Relaxed surfaces of Ti5GeSi2 (Cmcm)

Miller indices refer to the conventional cell with roughly a = 12.9 Å, b = 7.5 Å, c = 5.2 Å. A slab's termination, or an adsorbate's site, needn't be the most stable one. Unless it was free, the lattice is the bulk crystal's, which may come from another functional.

A (001) slab (8 Ge, 16 Si and 40 Ti atoms), relaxed in r2SCAN:
64
Lattice="7.4659 0 0 0 12.9735 0 0 0 24.9825" pbc="T T F"
Ti 3.721 2.277 7.4
Ti 7.454 4.21 7.4
Ge 2.915 0.018 8.396
Ge 6.648 6.468 8.396
Si 6.005 2.502 8.562
Si 2.272 3.985 8.562
Si 2.278 9.023 8.692
Si 6.011 10.438 8.692
Ti 0.958 1.717 8.807
Ti 4.691 4.77 8.807
Ti 1.928 6.512 8.837
Ti 4.655 8.114 8.806
Ti 0.922 11.346 8.806
Ti 5.66 12.949 8.837
Ti 7.457 8.603 9.739
Ti 3.724 10.857 9.739
Ti 3.739 2.181 9.896
Ti 0.006 4.305 9.896
Ti 6.543 1.655 11.228
Si 1.477 2.536 11.244
Si 5.21 3.95 11.244
Ti 2.81 4.831 11.228
Ge 0.82 6.495 11.24
Ti 5.573 6.504 11.165
Ti 2.841 8.125 11.245
Si 5.226 9.067 11.167
Si 1.493 10.393 11.167
Ti 6.574 11.335 11.245
Ti 1.84 12.956 11.165
Ge 4.552 12.965 11.24
Ti 3.739 2.195 12.5
Ti 0.006 4.291 12.5
Ti 7.46 8.682 12.483
Ti 3.727 10.778 12.483
Ge 2.913 0.009 13.742
Ti 0.892 1.639 13.738
Ti 4.625 4.848 13.738
Ge 6.646 6.478 13.742
Si 2.256 9.023 13.738
Si 5.989 10.437 13.738
Ti 5.626 0.017 13.818
Si 5.973 2.58 13.816
Si 2.24 3.907 13.816
Ti 1.893 6.469 13.818
Ti 4.656 8.142 13.754
Ti 0.923 11.318 13.754
Ti 7.46 8.668 15.087
Ti 3.727 10.792 15.087
Ti 3.742 2.117 15.244
Ti 0.009 4.37 15.244
Ti 1.805 0.025 16.145
Ti 5.538 6.462 16.145
Ti 6.543 1.627 16.176
Ti 2.81 4.86 16.176
Ti 2.774 8.204 16.175
Ti 6.507 11.257 16.175
Si 1.454 2.536 16.291
Si 5.187 3.951 16.291
Si 5.194 8.988 16.421
Si 1.461 10.472 16.421
Ge 0.818 6.505 16.586
Ge 4.551 12.955 16.586
Ti 0.012 8.764 17.582
Ti 3.745 10.696 17.582

A (001) slab with F added as an adsorbate (1 F, 8 Ge, 16 Si and 40 Ti atoms), relaxed in r2SCAN with the first 34 atoms held:
65
Lattice="7.4659 0 0 0 12.9735 0 0 0 24.9825" pbc="T T F"
Ti 3.721 2.277 6.15
Ti 7.454 4.21 6.15
Ge 2.915 0.018 7.146
Ge 6.648 6.468 7.146
Si 6.005 2.502 7.312
Si 2.272 3.985 7.312
Si 2.278 9.023 7.442
Si 6.011 10.438 7.442
Ti 0.958 1.717 7.557
Ti 4.691 4.77 7.557
Ti 1.928 6.512 7.587
Ti 4.655 8.114 7.556
Ti 0.922 11.346 7.556
Ti 5.66 12.949 7.587
Ti 7.457 8.603 8.489
Ti 3.724 10.857 8.489
Ti 3.739 2.181 8.646
Ti 0.006 4.305 8.646
Ti 5.573 6.504 9.915
Si 5.226 9.067 9.917
Si 1.493 10.393 9.917
Ti 1.84 12.956 9.915
Ti 6.543 1.655 9.978
Si 1.477 2.536 9.994
Si 5.21 3.95 9.994
Ti 2.81 4.831 9.978
Ge 0.82 6.495 9.99
Ti 2.841 8.125 9.995
Ti 6.574 11.335 9.995
Ge 4.552 12.965 9.99
Ti 3.739 2.195 11.25
Ti 0.006 4.291 11.25
Ti 7.46 8.682 11.233
Ti 3.727 10.778 11.233
Ge 2.907 0.008 12.479
Ti 0.882 1.639 12.49
Ti 4.615 4.871 12.47
Ge 6.651 6.48 12.508
Ti 4.659 8.143 12.507
Si 2.262 9.022 12.534
Si 5.985 10.441 12.484
Ti 0.917 11.324 12.496
Ti 5.628 0.026 12.56
Si 5.961 2.597 12.594
Si 2.242 3.899 12.583
Ti 1.893 6.465 12.574
Ti 7.461 8.678 13.817
Ti 3.73 10.816 13.831
Ti 3.723 2.074 13.99
Ti 0.039 4.364 13.988
Ti 1.804 0.008 14.894
Ti 6.566 1.585 14.927
Si 5.23 3.869 14.917
Ti 2.853 4.896 14.934
Ti 5.445 6.456 14.908
Ti 6.55 11.295 14.899
Si 1.465 2.538 15.045
Ti 2.807 8.123 15.001
Si 5.229 9.058 15.131
Si 1.479 10.441 15.144
Ge 0.692 6.501 15.306
Ge 4.559 12.943 15.36
F 3.703 6.475 16.014
Ti 0.027 8.756 16.318
Ti 3.735 10.677 16.331

A (001) slab with F added as an adsorbate (1 F, 8 Ge, 16 Si and 40 Ti atoms), relaxed in r2SCAN with the first 34 atoms held:
65
Lattice="7.4659 0 0 0 12.9735 0 0 0 24.9825" pbc="T T F"
Ti 3.721 2.277 6.15
Ti 7.454 4.21 6.15
Ge 2.915 0.018 7.146
Ge 6.648 6.468 7.146
Si 6.005 2.502 7.312
Si 2.272 3.985 7.312
Si 2.278 9.023 7.442
Si 6.011 10.438 7.442
Ti 0.958 1.717 7.557
Ti 4.691 4.77 7.557
Ti 1.928 6.512 7.587
Ti 4.655 8.114 7.556
Ti 0.922 11.346 7.556
Ti 5.66 12.949 7.587
Ti 7.457 8.603 8.489
Ti 3.724 10.857 8.489
Ti 3.739 2.181 8.646
Ti 0.006 4.305 8.646
Ti 5.573 6.504 9.915
Si 5.226 9.067 9.917
Si 1.493 10.393 9.917
Ti 1.84 12.956 9.915
Ti 6.543 1.655 9.978
Si 1.477 2.536 9.994
Si 5.21 3.95 9.994
Ti 2.81 4.831 9.978
Ge 0.82 6.495 9.99
Ti 2.841 8.125 9.995
Ti 6.574 11.335 9.995
Ge 4.552 12.965 9.99
Ti 3.739 2.195 11.25
Ti 0.006 4.291 11.25
Ti 7.46 8.682 11.233
Ti 3.727 10.778 11.233
Ti 4.642 8.089 12.394
Ge 2.911 0.001 12.503
Ti 0.888 1.628 12.493
Ti 4.629 4.852 12.495
Ge 6.662 6.481 12.507
Si 2.272 9.011 12.463
Ti 0.916 11.304 12.521
Ti 5.63 0.005 12.566
Si 5.972 2.576 12.57
Si 2.237 3.9 12.594
Ti 1.901 6.466 12.585
Si 5.966 10.39 12.562
Ti 0.106 8.681 13.859
Ti 3.634 10.804 13.87
Ti 3.753 2.088 14.013
Ti 7.463 4.391 14.019
Si 5.213 9.008 14.743
Ti 1.828 0.01 14.927
Ti 6.529 1.649 14.937
Ti 5.515 6.485 14.906
Ti 2.828 8.151 14.895
Si 1.452 2.534 15.031
Ti 2.772 4.878 14.967
Ti 6.561 11.271 14.952
Si 5.16 3.964 15.052
Ge 0.798 6.567 15.374
Ge 4.579 12.908 15.353
Si 1.511 10.429 15.451
Ti 6.944 9.068 16.507
Ti 4.333 10.481 16.496
F 5.601 9.711 17.856

A (001) slab with F added as an adsorbate (1 F, 8 Ge, 16 Si and 40 Ti atoms), relaxed in r2SCAN with the first 34 atoms held:
65
Lattice="7.4659 0 0 0 12.9735 0 0 0 24.9825" pbc="T T F"
Ti 3.721 2.277 6.15
Ti 7.454 4.21 6.15
Ge 2.915 0.018 7.146
Ge 6.648 6.468 7.146
Si 6.005 2.502 7.312
Si 2.272 3.985 7.312
Si 2.278 9.023 7.442
Si 6.011 10.438 7.442
Ti 0.958 1.717 7.557
Ti 4.691 4.77 7.557
Ti 1.928 6.512 7.587
Ti 4.655 8.114 7.556
Ti 0.922 11.346 7.556
Ti 5.66 12.949 7.587
Ti 7.457 8.603 8.489
Ti 3.724 10.857 8.489
Ti 3.739 2.181 8.646
Ti 0.006 4.305 8.646
Ti 5.573 6.504 9.915
Si 5.226 9.067 9.917
Si 1.493 10.393 9.917
Ti 1.84 12.956 9.915
Ti 6.543 1.655 9.978
Si 1.477 2.536 9.994
Si 5.21 3.95 9.994
Ti 2.81 4.831 9.978
Ge 0.82 6.495 9.99
Ti 2.841 8.125 9.995
Ti 6.574 11.335 9.995
Ge 4.552 12.965 9.99
Ti 3.739 2.195 11.25
Ti 0.006 4.291 11.25
Ti 7.46 8.682 11.233
Ti 3.727 10.778 11.233
Ge 2.913 0.007 12.497
Ti 0.888 1.631 12.488
Ti 4.623 4.851 12.489
Ge 6.646 6.482 12.495
Ti 4.659 8.155 12.521
Si 2.26 9.018 12.492
Si 5.994 10.441 12.494
Ti 0.934 11.31 12.521
Ti 5.624 0.014 12.566
Si 5.971 2.579 12.568
Si 2.239 3.901 12.571
Ti 1.897 6.466 12.569
Ti 7.461 8.669 13.845
Ti 3.73 10.79 13.805
Ti 3.746 2.108 14
Ti 0.008 4.369 13.996
Ti 1.831 0.013 14.919
Ti 6.531 1.637 14.935
Ti 2.801 4.848 14.937
Ti 5.538 6.474 14.904
Ti 2.784 8.203 14.923
Ti 6.522 11.255 14.92
Si 1.451 2.527 15.037
Si 5.183 3.956 15.042
Si 5.186 9.004 15.185
Si 1.476 10.466 15.192
Ge 0.822 6.508 15.333
Ge 4.569 12.931 15.333
Ti 0.003 8.76 16.35
Ti 3.745 10.688 16.502
F 3.689 10.601 18.297
